Relaxed point defects in AlInAs2 (Pna21)

Each is one defect in a periodic cell, named by the atoms that it adds and removes. Nearby atoms may have rearranged, and its site needn't be the most stable one. Unless it was free, the lattice is the bulk crystal's, which may come from another functional.

One As vacancy (Al12As23In12, charge +3), relaxed in r2SCAN+rVV10:
47
Lattice="-7.1509 0 6.8081 0 -8.2792 6.8081 7.1509 8.2792 6.8081" pbc="T T T"
As 0.57 0.862 2.389
Al -0.593 -1.075 3.364
As -0.547 -0.871 5.827
As 3.11 5.078 5.907
As -0.688 -5.332 6.048
As -4.23 1.161 6.005
As 2.923 1.147 6.077
As -0.639 3.007 6.068
In 0.615 -3.133 6.183
In -2.997 -1.025 6.735
Al 0.608 1.038 6.808
Al 4.187 3.089 6.834
As -3.103 -5.063 9.218
As -3.099 3.128 9.238
As 0.55 0.937 9.251
As 4.048 3.195 9.266
As -2.946 -1.158 9.37
As 0.652 5.282 9.401
As -6.489 -3.051 9.501
As 4.221 -1.062 9.457
As 4.232 7.146 9.453
In -4.24 -7.271 10.182
Al -4.14 -3.111 10.229
In -0.599 3.126 10.214
In 6.481 3.051 10.195
Al 2.98 5.176 10.189
In -0.863 -5.616 10.323
In -4.212 0.988 10.286
In 2.948 1.071 10.322
Al 3.532 -3.141 10.378
Al -0.863 -0.616 10.359
As 3.05 5.077 12.635
As -3.983 -3.19 12.668
As -0.511 -0.921 12.695
As -0.489 7.324 12.657
As -0.654 3.025 12.845
As 2.918 1.141 12.915
Al -6.537 -7.263 13.558
Al -2.988 -5.198 13.604
In 0.642 -3.097 13.583
In 4.244 -0.998 13.648
Al 0.586 1.077 13.611
Al 4.139 3.132 13.578
In 0.628 5.168 13.646
In -2.954 -0.996 13.655
As 0.486 0.928 16.041
Al -0.566 -1.042 17.018

One As vacancy (Al12As23In12, charge -3), relaxed in r2SCAN+rVV10:
47
Lattice="-7.1509 0 6.8081 0 -8.2792 6.8081 7.1509 8.2792 6.8081" pbc="T T T"
As 0.552 0.954 2.462
Al -0.548 -1.032 3.358
As -0.464 -0.975 5.792
As 3.008 5.06 5.808
As 2.9 1.111 6.005
As -0.599 -5.177 6.087
As -4.246 1.111 6.063
As -0.728 3.011 6.069
In -2.866 -1.036 6.831
Al 0.528 1.048 6.756
Al 4.124 3.099 6.765
In 0.653 -2.968 7.342
As 0.426 0.896 9.219
As 4.101 3.211 9.233
As -2.91 -5.126 9.274
As -3.38 3.349 9.276
As -6.433 -3.013 9.404
As 4.155 -1.21 9.42
As 4.234 7.123 9.438
As -2.579 -1.269 9.468
As 0.609 5.252 9.523
Al 0.041 -1.448 10.115
In -4.097 0.919 10.137
In 2.908 1.017 10.132
In -0.834 3.095 10.131
In -4.16 -7.234 10.223
In -0.232 -4.734 10.163
Al -4.052 -3.147 10.157
Al 2.311 -2.856 10.201
Al 2.98 5.151 10.214
In 6.558 3.118 10.266
As -4.18 -3.209 12.616
As -0.475 -1 12.59
As 3.092 5.062 12.664
As -0.55 7.352 12.658
As 2.899 1.155 12.813
As -0.687 2.981 12.803
Al -6.593 -7.222 13.63
Al -3.058 -5.13 13.629
In -2.935 -1.084 13.57
In 4.13 -1.055 13.602
Al 0.561 0.991 13.58
Al 4.201 3.082 13.626
In 0.613 5.156 13.576
In 0.59 -3.147 13.695
As 0.507 0.926 16.051
Al -0.656 -1.035 17.004

One As vacancy (Al12As23In12, charge +1), relaxed in r2SCAN+rVV10:
47
Lattice="-7.1509 0 6.8081 0 -8.2792 6.8081 7.1509 8.2792 6.8081" pbc="T T T"
Al -0.579 -1.229 3.562
As 3.074 5.096 5.83
As -0.666 -5.195 6.008
As -0.49 -0.938 5.959
As 2.876 1.161 5.997
As -0.649 2.974 6.043
As -4.174 1.132 6.061
Al 4.132 3.113 6.767
In 0.691 -3.103 6.893
In -2.96 -1.073 6.875
Al 0.607 1.069 6.895
As 4.061 3.206 9.231
As -2.841 -5.121 9.296
As 0.502 0.912 9.322
As -3.163 3.195 9.263
As -6.365 -3.01 9.414
As 4.223 -1.101 9.425
As 0.661 5.261 9.435
As 0.576 -3.053 9.522
As -3.077 -0.991 9.499
As 4.31 7.168 9.455
In -4.704 1.157 10.144
In 6.514 3.142 10.146
In -4.155 -7.214 10.196
In -0.305 -5.491 10.201
Al -4.026 -3.129 10.219
Al 2.96 -3.055 10.181
Al -0.701 -1.013 10.244
In -0.689 3.079 10.218
Al 3.008 5.168 10.205
In 2.953 1.039 10.252
As -0.536 7.297 12.637
As -4.056 -3.195 12.661
As -0.516 -0.936 12.686
As 3.107 5.051 12.655
As 2.914 1.151 12.883
As -0.67 3.017 12.856
Al -6.55 -7.2 13.076
Al -2.976 -5.14 13.629
In 0.626 -3.124 13.596
In -2.968 -0.982 13.598
In 4.175 -1.024 13.625
Al 0.574 1.051 13.608
Al 4.169 3.083 13.65
In 0.66 5.154 13.579
As 0.533 0.949 16.071
Al -0.594 -1.054 16.97

One As vacancy (Al12As23In12, charge -1), relaxed in r2SCAN+rVV10:
47
Lattice="-7.1509 0 6.8081 0 -8.2792 6.8081 7.1509 8.2792 6.8081" pbc="T T T"
Al -0.191 -0.916 3.513
As -0.65 2.949 5.771
As 3.076 5.098 5.847
As -0.736 -5.093 5.935
As -0.52 -0.873 5.941
As 2.898 1.141 6.062
As -4.344 1.165 6.154
In 0.666 -3.03 6.83
In -2.994 -1.015 6.846
Al 4.139 3.111 6.782
Al 0.576 1.121 6.852
Al 0.435 -6.937 6.98
As -2.996 -5.16 9.249
As 4.063 3.193 9.238
As 0.498 0.937 9.294
As -3.23 2.991 9.291
As 0.663 5.273 9.436
As 0.652 -3.068 9.466
As -6.384 -3.002 9.456
As 4.255 -1.174 9.464
As -2.926 -1.126 9.468
As 4.472 7.219 9.521
In -0.353 -5.599 9.552
In 6.527 3.142 10.134
Al -4.022 -3.169 10.202
Al 3.002 -3.184 10.175
Al -0.592 -1.074 10.208
In 2.95 0.994 10.219
In -0.727 3.073 10.238
Al 3.063 5.215 10.182
In -4.192 -7.277 10.286
In -4.788 0.682 10.25
As 3.028 5.112 12.631
As -4.04 -3.228 12.667
As -0.505 -0.928 12.663
As 2.906 1.145 12.852
As -0.656 3.065 12.883
In 0.576 -3.178 13.55
Al -2.932 -5.213 13.616
In -2.95 -1.016 13.623
Al 0.579 1.059 13.606
Al 4.098 3.145 13.599
In 0.603 5.276 13.626
In 4.197 -1.01 13.684
As 0.528 0.936 16.064
Al -0.569 -1.019 17.068
As -0.501 -0.774 19.565

One As vacancy (Al12As23In12, charge -2, atomic moments summing to 0.5 μB), relaxed in r2SCAN+rVV10:
47
Lattice="-7.1509 0 6.8081 0 -8.2792 6.8081 7.1509 8.2792 6.8081" pbc="T T T"
As 0.538 0.989 2.473
Al -0.565 -1.02 3.351
As -0.48 -0.945 5.782
As 3.002 5.061 5.777
As -4.254 1.113 6.05
As 2.917 1.107 6.009
As -0.568 -5.121 6.116
As -0.705 3.008 6.136
In -2.887 -1.033 6.805
Al 0.558 1.031 6.774
Al 4.124 3.104 6.757
In 0.709 -2.88 7.27
As 0.447 0.852 9.233
As 4.097 3.218 9.228
As -2.886 -5.109 9.301
As -3.339 3.298 9.253
As -6.441 -2.994 9.397
As -2.64 -1.259 9.441
As 4.102 -1.223 9.425
As 4.225 7.122 9.428
As 0.604 5.245 9.532
Al 2.335 -3.02 10.143
Al -0.111 -1.475 10.051
In -0.806 3.068 10.147
In -4.172 -7.241 10.212
Al -4.075 -3.143 10.155
In -4.115 0.92 10.153
In 2.921 1.034 10.154
Al 2.976 5.153 10.219
In -0.256 -4.798 10.298
In 6.558 3.137 10.269
As -4.138 -3.199 12.612
As -0.445 -1.007 12.557
As 3.092 5.059 12.666
As -0.546 7.372 12.666
As 2.925 1.176 12.831
As -0.683 2.987 12.806
Al -6.594 -7.191 13.632
Al -3.059 -5.147 13.61
In -2.904 -1.077 13.571
In 4.132 -1.054 13.59
Al 0.576 1 13.568
Al 4.228 3.107 13.644
In 0.615 5.166 13.57
In 0.609 -3.131 13.713
As 0.484 0.922 16.046
Al -0.684 -1.054 17.019

One As vacancy (Al12As23In12, charge -4, atomic moments summing to 0.4 μB), loosely relaxed in r2SCAN+rVV10:
47
Lattice="-7.1509 0 6.8081 0 -8.2792 6.8081 7.1509 8.2792 6.8081" pbc="T T T"
As 0.444 1.008 2.461
Al -0.551 -1.017 3.376
As -0.45 -1.004 5.818
As 3.013 5.063 5.788
As 2.897 1.13 5.999
As -0.603 -5.172 6.081
As -4.252 1.127 6.064
As -0.705 3.001 6.06
In -2.863 -1.018 6.849
Al 0.54 1.032 6.784
Al 4.124 3.11 6.765
In 0.683 -3.016 7.409
As 0.456 0.822 9.243
As 4.097 3.195 9.237
As -2.924 -5.1 9.27
As -3.325 3.363 9.28
As -6.452 -3.002 9.405
As 4.186 -1.24 9.41
As 4.235 7.119 9.448
As -2.645 -1.194 9.487
As 0.622 5.232 9.531
Al -4.062 -3.115 10.144
Al 2.314 -2.918 10.138
Al -0.027 -1.553 10.099
In -4.188 0.958 10.102
In 2.929 0.973 10.137
In -0.796 3.032 10.11
In -4.152 -7.22 10.217
In -0.215 -4.618 10.162
Al 2.989 5.144 10.213
In 6.557 3.118 10.263
As -4.166 -3.2 12.601
As -0.464 -0.991 12.587
As -0.547 7.354 12.65
As 3.095 5.073 12.665
As 2.906 1.152 12.821
As -0.681 2.98 12.805
Al -6.608 -7.214 13.636
Al -3.038 -5.116 13.627
In -2.927 -1.066 13.554
In 4.134 -1.066 13.608
Al 0.562 0.997 13.587
Al 4.198 3.088 13.629
In 0.611 5.157 13.575
In 0.596 -3.144 13.695
As 0.512 0.926 16.059
Al -0.639 -1.048 16.992

One Al vacancy (Al11As24In12, charge -3), loosely relaxed in r2SCAN+rVV10:
47
Lattice="-7.1509 0 6.8081 0 -8.2792 6.8081 7.1509 8.2792 6.8081" pbc="T T T"
As 0.483 0.905 2.157
Al -0.532 -0.957 3.384
As 3.096 5.095 5.836
As -0.488 -0.945 5.859
As 2.92 1.145 6.04
As -0.633 3.007 6.038
As -0.542 -5.506 6.137
In 0.538 -3.216 6.759
In -2.985 -0.89 6.754
Al 0.59 1.029 6.809
Al 4.165 3.111 6.801
As -3.069 -5.078 9.236
As -3.09 3.174 9.228
As 0.507 0.917 9.267
As 4.088 3.204 9.26
As -6.511 -3.001 9.445
As 0.639 -3.046 9.44
As -2.919 -1.113 9.434
As 4.241 -1.145 9.443
As 4.245 7.159 9.449
As 0.652 5.267 9.464
In -0.584 -5.317 10.175
Al -4.155 -3.107 10.178
Al 2.98 -3.127 10.179
Al -0.592 -1.078 10.201
In -4.355 1.007 10.175
In 2.956 1.024 10.242
In -0.654 3.089 10.221
Al 3.008 5.185 10.222
In -4.197 -7.233 10.324
In 6.536 3.115 10.348
As -4.089 -3.228 12.645
As -0.491 -0.941 12.663
As 3.068 5.106 12.672
As -4.464 -7.102 12.94
As 2.933 1.161 12.878
As -0.642 3.015 12.863
Al -3.007 -5.263 13.542
In 0.649 -3.117 13.629
In -2.962 -1.052 13.604
In 4.329 -1.008 13.592
Al 0.6 1.044 13.642
Al 4.263 3.151 13.562
In 0.563 5.282 13.579
As 0.495 0.928 16.078
Al -0.588 -1.052 17.123
As -0.387 -0.722 19.537

One Al vacancy (Al11As24In12, charge -2, atomic moments summing to 0.5 μB), loosely relaxed in r2SCAN+rVV10:
47
Lattice="-7.1509 0 6.8081 0 -8.2792 6.8081 7.1509 8.2792 6.8081" pbc="T T T"
As 0.497 0.892 2.13
Al -0.529 -0.954 3.386
As 3.093 5.097 5.843
As -0.502 -0.966 5.863
As 2.911 1.153 6.039
As -0.635 2.994 6.036
As -0.559 -5.496 6.103
In 0.582 -3.218 6.787
In -2.994 -0.897 6.773
Al 0.585 1.019 6.82
Al 4.164 3.116 6.803
As -3.058 -5.089 9.25
As -3.093 3.178 9.235
As 0.502 0.919 9.273
As 4.082 3.205 9.261
As -2.918 -1.105 9.436
As 4.233 -1.14 9.444
As 0.637 -3.053 9.454
As -6.495 -3.004 9.453
As 0.648 5.274 9.472
As 4.251 7.159 9.455
In -0.568 -5.329 10.178
Al -4.136 -3.101 10.179
Al 2.983 -3.124 10.186
Al -0.593 -1.076 10.203
In -4.352 1.013 10.181
In 2.949 1.025 10.234
In -0.657 3.093 10.22
Al 3.003 5.188 10.217
In -4.209 -7.237 10.306
In 6.535 3.109 10.304
As -4.078 -3.214 12.643
As -0.505 -0.942 12.662
As 3.099 5.098 12.668
As -4.464 -7.087 12.926
As 2.919 1.141 12.868
As -0.645 3.038 12.861
Al -3.011 -5.237 13.561
In 0.642 -3.112 13.633
In -2.966 -1.031 13.611
In 4.319 -1.009 13.6
Al 0.586 1.049 13.624
Al 4.23 3.103 13.592
In 0.609 5.27 13.604
As 0.498 0.928 16.057
Al -0.596 -1.033 17.096
As -0.387 -0.727 19.525

One In vacancy (Al12As24In11, charge -3), relaxed in r2SCAN+rVV10:
47
Lattice="-7.1509 0 6.8081 0 -8.2792 6.8081 7.1509 8.2792 6.8081" pbc="T T T"
As 0.475 0.955 2.433
Al -0.559 -1.007 3.511
As 3.08 5.07 5.835
As -0.337 -1.158 5.925
As 2.903 1.13 6.041
As -0.672 3.002 6.038
As -4.254 1.131 6.079
As -0.536 -5.029 6.178
Al 0.516 0.961 6.725
In -2.792 -0.999 6.761
Al 4.154 3.092 6.797
As -3.067 -5.08 9.242
As 0.654 -2.998 9.178
As 0.483 0.909 9.222
As -3.103 3.221 9.224
As 4.1 3.197 9.262
As -2.891 -1.154 9.431
As 4.221 -1.164 9.416
As 0.655 5.267 9.45
As -6.485 -2.993 9.472
As 4.252 7.147 9.462
In -4.197 -7.239 10.249
In -0.566 -5.063 10.189
Al 2.865 -3.108 10.17
Al -0.526 -1.149 10.192
In -4.209 1.007 10.184
In 2.932 1.007 10.191
In -0.654 3.075 10.186
Al 3 5.166 10.218
Al -4.127 -3.12 10.289
In 6.534 3.124 10.387
As -4.356 -3.225 12.707
As -0.529 -0.929 12.664
As 3.105 5.077 12.667
As -0.497 7.352 12.659
As -0.649 3.024 12.841
As 2.903 1.157 12.85
Al -3.047 -5.08 13.529
In -3.035 -1.154 13.539
Al -6.642 -7.136 13.579
In 0.611 -3.114 13.597
In 4.2 -1.022 13.623
Al 0.568 1.038 13.622
Al 4.265 3.091 13.578
In 0.661 5.189 13.653
As 0.488 0.958 16.079
Al -0.605 -1.041 17.007

One In vacancy (Al12As24In11, charge -2, atomic moments summing to 0.5 μB), relaxed in r2SCAN+rVV10:
47
Lattice="-7.1509 0 6.8081 0 -8.2792 6.8081 7.1509 8.2792 6.8081" pbc="T T T"
As 0.468 0.96 2.428
Al -0.552 -1.008 3.483
As 3.06 5.077 5.847
As -0.291 -1.128 5.9
As 2.88 1.179 6.037
As -0.74 3.028 6.026
As -4.244 1.07 6.075
As -0.488 -5.04 6.174
In -2.767 -1.066 6.773
Al 0.508 0.996 6.751
Al 4.162 3.115 6.804
As -3.064 -5.085 9.243
As 0.658 -2.993 9.164
As 0.479 0.914 9.232
As -3.112 3.226 9.265
As 4.099 3.194 9.264
As -6.525 -3.01 9.445
As 4.215 -1.159 9.444
As -2.891 -1.143 9.436
As 0.658 5.266 9.454
As 4.254 7.146 9.468
In -4.198 -7.248 10.241
In -0.566 -5.054 10.178
Al -4.173 -3.108 10.187
Al 2.853 -3.096 10.189
Al -0.525 -1.146 10.19
In -4.227 1.012 10.186
In 2.928 1.018 10.205
In -0.648 3.082 10.192
Al 3.006 5.163 10.213
In 6.524 3.097 10.385
As -4.22 -3.186 12.643
As -0.544 -0.93 12.662
As 3.12 5.053 12.66
As -0.507 7.334 12.655
As -0.65 3.022 12.839
As 2.912 1.153 12.859
Al -6.638 -7.174 13.577
Al -3.101 -5.164 13.606
In 0.595 -3.117 13.611
In -3.034 -1.05 13.597
In 4.198 -1.028 13.63
Al 0.57 1.043 13.623
Al 4.291 3.08 13.58
In 0.665 5.179 13.629
As 0.492 0.952 16.076
Al -0.599 -1.043 17.006

One interstitial As atom (Al12As25In12, charge +1), loosely relaxed in r2SCAN+rVV10:
49
Lattice="-7.1509 0 6.8081 0 -8.2792 6.8081 7.1509 8.2792 6.8081" pbc="T T T"
As 0.486 0.854 2.447
Al -0.623 -1.139 3.31
As -0.538 -1.093 5.737
As 3.097 5.153 5.854
As -4.248 1.205 6.045
As 3.03 1.202 5.957
As -0.673 -5.296 6.051
As -0.602 2.99 6.238
Al 0.734 0.805 6.509
In -2.947 -0.955 6.778
Al 4.177 3.187 6.784
In 0.616 -3.172 6.879
As -0.951 1.438 8.413
As 1.057 0.14 8.892
As 4.089 3.303 9.228
As -3.297 3.417 9.249
As -3.119 -5.042 9.301
As -6.49 -3.053 9.39
As -2.959 -1.061 9.415
As 4.189 7.204 9.436
As 4.219 -1.064 9.484
As 0.665 5.351 9.464
As 0.517 -3.143 9.553
In -4.213 1.129 10.148
In -4.274 -7.214 10.215
Al -4.188 -3.05 10.223
Al 2.849 -2.945 10.249
Al -0.657 -1.155 10.213
In 6.523 3.111 10.228
In -0.83 3.367 10.215
Al 2.995 5.225 10.224
In -0.707 -5.358 10.276
In 3.028 1.178 10.285
As -0.507 -0.937 12.64
As -4.095 -3.117 12.667
As 3.096 5.114 12.659
As -0.497 7.34 12.67
As -0.654 3.009 12.802
As 2.905 1.208 12.894
Al -6.575 -7.241 13.616
Al -3.057 -5.087 13.629
In 4.213 -0.957 13.624
Al 0.571 1.048 13.584
Al 4.166 3.159 13.648
In 0.646 5.156 13.575
In 0.693 -3.043 13.661
In -2.937 -0.981 13.663
As 0.455 0.954 16.028
Al -0.607 -0.999 17.033

One interstitial As atom (Al12As25In12, charge +3), loosely relaxed in r2SCAN+rVV10:
49
Lattice="-7.1509 0 6.8081 0 -8.2792 6.8081 7.1509 8.2792 6.8081" pbc="T T T"
As 0.448 0.918 2.455
Al -0.614 -1.039 3.448
As -0.516 -0.926 5.908
As 3.104 5.064 5.898
As -0.645 -5.255 6.058
As -4.236 1.141 6.089
As 2.978 1.14 6.085
As -0.64 3.027 6.104
In -3.047 -1.197 6.659
In 0.617 -3.11 6.838
Al 0.67 1.038 6.771
Al 4.186 3.109 6.829
As -1.879 1.106 8.219
As -3.016 3.173 9.241
As -3.075 -5.046 9.274
As 0.492 0.934 9.26
As 4.07 3.228 9.262
As 4.23 -1.161 9.44
As -2.86 -1.075 9.402
As 0.68 -3.091 9.474
As -6.548 -2.993 9.477
As 0.667 5.33 9.453
As 4.226 7.165 9.497
In -4.224 -7.232 10.219
Al -4.243 -3.135 10.19
In 6.523 3.094 10.244
Al 2.987 5.193 10.209
In -0.658 -5.219 10.257
Al 2.959 -3.032 10.309
Al -0.515 -1.132 10.262
In -4.341 1.031 10.305
In 3.125 1.056 10.328
In -0.516 3.212 10.353
As -4.103 -3.109 12.618
As 2.982 4.939 12.638
As -0.474 -0.944 12.68
As -0.505 7.36 12.688
As 2.925 1.115 12.924
As -0.642 2.998 12.93
Al -3.043 -5.071 13.51
Al -6.582 -7.223 13.632
In -2.896 -1.024 13.628
Al 0.6 1.029 13.647
Al 4.191 3.08 13.638
In 0.66 -3.089 13.651
In 4.23 -1.036 13.679
In 0.574 5.199 13.664
As 0.488 0.939 16.084
Al -0.595 -1.019 17.059

One interstitial As atom (Al12As25In12, charge -1), loosely relaxed in r2SCAN+rVV10:
49
Lattice="-7.1509 0 6.8081 0 -8.2792 6.8081 7.1509 8.2792 6.8081" pbc="T T T"
As 0.491 0.869 2.428
Al -0.622 -1.078 3.382
As -0.54 -0.931 5.807
As 3.053 5.135 5.805
As 2.883 1.211 5.941
As -0.665 3.046 6.006
As -0.685 -5.249 6.054
As -4.248 1.176 6.069
Al 4.126 3.145 6.738
Al 0.551 1.054 6.799
In 0.593 -3.065 6.864
In -2.947 -0.991 6.857
As 1.33 -0.034 8.89
As -0.896 1.144 8.928
As 4.075 3.261 9.204
As -3.235 3.355 9.244
As -3.162 -5.118 9.266
As -6.573 -3.05 9.445
As 4.287 -1.159 9.441
As 0.687 5.311 9.385
As 4.205 7.151 9.432
As 0.451 -3.099 9.499
As -3.06 -1.278 9.472
In -4.155 1.034 10.131
In -4.256 -7.276 10.237
In -0.705 -5.301 10.194
Al -4.285 -3.199 10.243
Al 2.813 -2.996 10.172
Al -0.694 -1.008 10.161
In 6.481 3.088 10.229
In -0.762 3.324 10.246
Al 2.987 5.181 10.203
In 3.107 1.105 10.29
As -0.544 -0.862 12.6
As 3.069 5.102 12.644
As -0.506 7.362 12.64
As -4.116 -3.172 12.681
As 2.904 1.176 12.887
As -0.666 3.079 12.851
In 0.59 -3.048 13.537
Al -6.591 -7.217 13.611
Al -2.987 -5.124 13.629
In 4.198 -1.006 13.609
In -2.999 -0.943 13.603
Al 0.55 1.082 13.573
Al 4.133 3.14 13.63
In 0.634 5.208 13.628
As 0.466 0.946 16.031
Al -0.561 -1.052 16.993

One interstitial As atom (Al12As25In12, charge -3), relaxed in r2SCAN+rVV10:
49
Lattice="-7.1509 0 6.8081 0 -8.2792 6.8081 7.1509 8.2792 6.8081" pbc="T T T"
As 0.481 0.843 2.377
Al -0.574 -1.092 3.336
As 3.07 5.112 5.696
As -0.489 -0.938 5.796
As -0.64 -5.316 6.007
As -4.176 1.251 6.04
As -0.616 3.01 6.029
As 2.937 1.103 6.149
Al 4.149 3.178 6.705
In 0.641 -3.125 6.759
In -2.923 -0.921 6.83
Al 0.589 1.044 6.785
As 0.321 1.012 9.218
As 4.13 3.302 9.173
As -3 -5.152 9.297
As 4.311 7.212 9.316
As -6.491 -3.088 9.384
As 0.743 -2.989 9.394
As -2.871 -1.316 9.439
As -3.465 2.776 9.429
As 0.959 5.239 9.606
As 3.977 -0.674 9.728
Al 3.183 -3.072 9.992
In -0.892 3.185 10.077
In -4.217 -7.314 10.209
In -0.497 -5.194 10.214
Al -4.168 -3.228 10.19
Al -0.536 -1.055 10.204
In 6.537 2.977 10.154
Al 3.241 5.273 10.236
In 2.691 1.425 10.299
In -4.333 0.617 10.381
As -0.485 7.318 12.52
As -4.076 -3.173 12.62
As -0.469 -0.924 12.639
As -0.669 3.038 12.749
As 3.189 5.136 12.685
As 2.87 1.298 12.93
In 4.196 -0.98 13.443
Al -6.515 -7.299 13.542
In 0.658 5.176 13.523
Al 0.545 1.082 13.583
In 0.665 -3.101 13.749
Al 4.212 3.162 13.674
Al -2.92 -5.02 13.848
In -2.897 -1.028 13.848
As -1.922 -3.129 15.283
As 0.484 0.793 16.013
Al -0.746 -1.252 16.814

One interstitial As atom (Al12As25In12, charge +2, atomic moments summing to 0.5 μB), loosely relaxed in r2SCAN+rVV10:
49
Lattice="-7.1509 0 6.8081 0 -8.2792 6.8081 7.1509 8.2792 6.8081" pbc="T T T"
As 0.459 0.93 2.427
Al -0.588 -1.041 3.426
As -0.505 -0.946 5.87
As 3.09 5.085 5.892
As -0.655 -5.256 6.049
As -4.248 1.139 6.063
As 2.922 1.146 6.094
As -0.64 3.038 6.06
In -3 -1.112 6.701
In 0.636 -3.111 6.804
Al 0.581 1.044 6.783
Al 4.164 3.112 6.813
As -1.856 1.066 8.616
As -3.08 -5.092 9.262
As 0.592 0.927 9.28
As 4.083 3.235 9.255
As -3.037 3.285 9.271
As 0.656 -3.068 9.442
As -6.529 -2.997 9.446
As -2.916 -1.17 9.447
As 4.224 -1.164 9.419
As 0.692 5.343 9.431
As 4.243 7.159 9.487
In -4.235 -7.26 10.225
In -0.653 -5.203 10.241
Al -4.247 -3.212 10.215
In 6.53 3.11 10.233
Al 3.008 5.195 10.214
Al 2.933 -3.014 10.3
Al -0.541 -1.131 10.262
In -4.335 1.05 10.311
In 3.155 1.056 10.32
In -0.509 3.233 10.336
As -4.076 -3.19 12.638
As 3.022 4.997 12.644
As -0.499 -0.926 12.679
As -0.515 7.352 12.665
As 2.926 1.126 12.912
As -0.653 3.009 12.913
Al -6.579 -7.227 13.597
Al -2.99 -5.155 13.567
In 0.638 -3.091 13.619
In -2.944 -1.033 13.596
Al 0.593 1.041 13.628
Al 4.176 3.097 13.626
In 0.602 5.198 13.634
In 4.225 -1.03 13.674
As 0.479 0.942 16.066
Al -0.598 -1.024 17.032

One interstitial As atom (Al12As25In12, charge -2, atomic moments summing to 0.5 μB), loosely relaxed in r2SCAN+rVV10:
49
Lattice="-7.1509 0 6.8081 0 -8.2792 6.8081 7.1509 8.2792 6.8081" pbc="T T T"
As 0.529 0.866 2.393
Al -0.555 -1.075 3.344
As 3.07 5.118 5.724
As -0.492 -0.937 5.801
As -0.642 -5.314 6.009
As -4.187 1.239 6.035
As -0.64 3.012 6.027
As 2.916 1.138 6.115
Al 4.154 3.179 6.711
In 0.631 -3.123 6.761
In -2.931 -0.937 6.807
Al 0.57 1.048 6.784
As 0.346 0.989 9.221
As 4.141 3.316 9.169
As -3.009 -5.154 9.278
As 4.316 7.211 9.343
As -6.491 -3.083 9.396
As 0.732 -3.002 9.397
As -2.852 -1.336 9.415
As -3.392 2.832 9.409
As 0.911 5.237 9.568
As 4.018 -0.69 9.705
Al 3.131 -3.055 10.043
In -0.806 3.165 10.143
In -4.21 -7.305 10.209
In -0.519 -5.197 10.208
Al -4.167 -3.227 10.175
Al -0.536 -1.072 10.212
In 6.547 2.981 10.162
Al 3.212 5.264 10.228
In -4.253 0.627 10.348
In 2.722 1.428 10.258
As -4.088 -3.161 12.609
As -0.48 7.315 12.552
As -0.497 -0.939 12.655
As 3.169 5.12 12.672
As -0.659 3.026 12.789
As 2.879 1.257 12.89
In 4.209 -0.988 13.484
In 0.662 5.175 13.548
Al -6.518 -7.288 13.553
Al 0.558 1.056 13.593
Al 4.201 3.143 13.649
In 0.647 -3.115 13.717
Al -2.952 -5.023 13.79
In -2.945 -0.992 13.782
As -2.035 -3.118 15.337
As 0.495 0.798 16.023
Al -0.722 -1.227 16.868

One interstitial Al atom (Al13As24In12, charge +3), relaxed in r2SCAN+rVV10:
49
Lattice="-7.1509 0 6.8081 0 -8.2792 6.8081 7.1509 8.2792 6.8081" pbc="T T T"
As 0.493 0.924 2.424
Al -0.599 -1.03 3.382
As -0.496 -0.947 5.822
As 3.122 5.066 5.786
As -0.661 -5.297 6.006
As -4.223 1.116 6.005
As 2.943 1.082 6.037
As -0.621 2.993 6.006
In 0.634 -3.125 6.743
In -2.915 -1.016 6.793
Al 0.61 1.013 6.753
Al 4.121 3.042 6.817
As -3.087 -5.085 9.234
As 0.573 0.844 9.204
As -3.109 3.141 9.223
As 4.065 3.169 9.237
As 0.589 -3.023 9.375
As -2.927 -1.159 9.409
As 0.647 5.295 9.447
As -6.493 -2.985 9.482
As 4.268 -1.251 9.487
As 4.212 7.127 9.459
In -0.599 2.989 10.031
Al 2.871 -3.197 10.106
In -4.205 -7.243 10.185
In -0.651 -5.192 10.17
Al -4.144 -3.121 10.192
Al -0.624 -1.071 10.164
In -4.218 0.95 10.212
In 2.995 0.981 10.212
In 6.5 3.149 10.201
Al 2.995 5.135 10.182
Al -1.726 5.274 11.62
As -4.064 -3.24 12.633
As -0.51 -0.886 12.611
As 3.138 5.084 12.613
As -0.556 7.3 12.59
As 2.899 1.217 12.809
As -0.698 3.151 12.771
Al 0.586 1.083 13.527
Al -6.513 -7.178 13.624
Al -2.978 -5.198 13.566
In 0.481 -3.07 13.614
In -2.937 -1.099 13.606
Al 4.187 3.128 13.611
In 4.109 -0.91 13.693
In 0.795 5.208 13.705
As 0.514 1.052 15.96
Al -0.503 -0.91 16.887

One interstitial Al atom (Al13As24In12, charge +1), relaxed in r2SCAN+rVV10:
49
Lattice="-7.1509 0 6.8081 0 -8.2792 6.8081 7.1509 8.2792 6.8081" pbc="T T T"
As 0.492 0.911 2.431
Al -0.606 -1.055 3.365
As -0.513 -0.949 5.804
As 3.077 5.11 5.817
As -0.659 -5.274 6.011
As -4.242 1.148 6.031
As 2.903 1.157 6.002
As -0.666 3 6.038
Al 0.577 1.02 6.725
In 0.616 -3.108 6.781
In -2.935 -1.002 6.795
Al 4.136 3.092 6.784
As -3.072 -5.061 9.237
As 0.582 0.745 9.16
As -3.065 3.195 9.229
As 4.06 3.225 9.221
As 0.638 -3.067 9.417
As -2.92 -1.136 9.425
As 4.257 -1.117 9.406
As -6.503 -3.021 9.454
As 0.613 5.235 9.478
As 4.201 7.167 9.457
In -0.545 2.876 10.032
Al 2.967 -3.092 10.142
In -4.204 -7.211 10.212
In -0.638 -5.22 10.213
Al -4.16 -3.102 10.192
Al -0.601 -1.123 10.194
In -4.212 1.017 10.18
In 2.986 1.036 10.189
In 6.502 3.101 10.194
Al 2.97 5.179 10.182
Al -1.686 5.147 11.478
As -4.082 -3.194 12.637
As -0.507 -0.928 12.634
As 3.112 5.094 12.623
As -0.516 7.344 12.642
As 2.91 1.198 12.808
As -0.66 3.027 12.771
Al -6.558 -7.203 13.614
Al -3.004 -5.167 13.574
In 0.589 -3.101 13.64
In -2.961 -1.01 13.574
Al 0.593 1.035 13.568
Al 4.175 3.129 13.6
In 4.159 -0.94 13.661
In 0.721 5.178 13.654
As 0.52 0.977 16.002
Al -0.551 -0.979 16.947
